Relaxed structures: P-3m1 MgI2(0001) on P-3m1 Ge2Sb2Te5(0001)

1 cell of MgI2(0001) on 1 of Ge2Sb2Te5(0001), with [2-1-10] along [11-20]; the film is strained by +2.1% and +2.1% in the plane and −1.0% along its normal. The learned potential PET-MAD placed the film on the substrate, for up to three pairs of terminations. DFT then relaxed up to 6 Å on each side of the interface, with the rest of the substrate held and the rest of the film rigid, and the same atoms of each slab alone.

The interface (4 Ge, 6 I, 3 Mg, 4 Sb and 10 Te atoms), relaxed in r2SCAN+rVV10:
27
Lattice="4.2433 0 0 -2.1216 3.6748 0 0 0 64.8" pbc="T T F"
Te 2.125 1.227 6.53
Sb 0.006 0.004 8.236
Te 0.002 2.452 10.252
Ge 2.122 1.225 11.912
Te 0 0 13.63
Ge 0 2.45 15.349
Te 2.122 1.225 17.008
Sb 0 0 19.038
Te 0 2.45 20.74
Te 2.122 1.225 23.851
Sb 0 0 25.553
Te 0 2.45 27.582
Ge 2.122 1.225 29.242
Te 0 0 30.961
Ge 0 2.45 32.679
Te 2.139 1.214 34.352
Sb 4.221 0.008 36.355
Te 0.014 2.438 38.06
I 2.123 1.226 41.457
Mg 0.002 2.45 43.093
I -2.118 3.674 44.73
I 0.002 2.449 48.245
Mg -2.12 3.674 49.883
I 2.123 1.224 51.521
I -0.003 2.446 55.039
Mg 2.118 3.669 56.67
I 2.12 1.222 58.295

The strained slab of P-3m1 MgI2(0001) alone (6 I and 3 Mg atoms), relaxed in r2SCAN+rVV10:
9
Lattice="4.2433 0 0 -2.1216 3.6748 0 0 0 30.24" pbc="T T F"
I 2.122 1.226 6.696
Mg -0.001 2.453 8.324
I 0.001 0 9.958
I 0.001 2.45 13.494
Mg 0.001 0 15.131
I 2.122 1.225 16.769
I -0.004 2.446 20.287
Mg 2.117 3.67 21.919
I 2.119 1.222 23.544
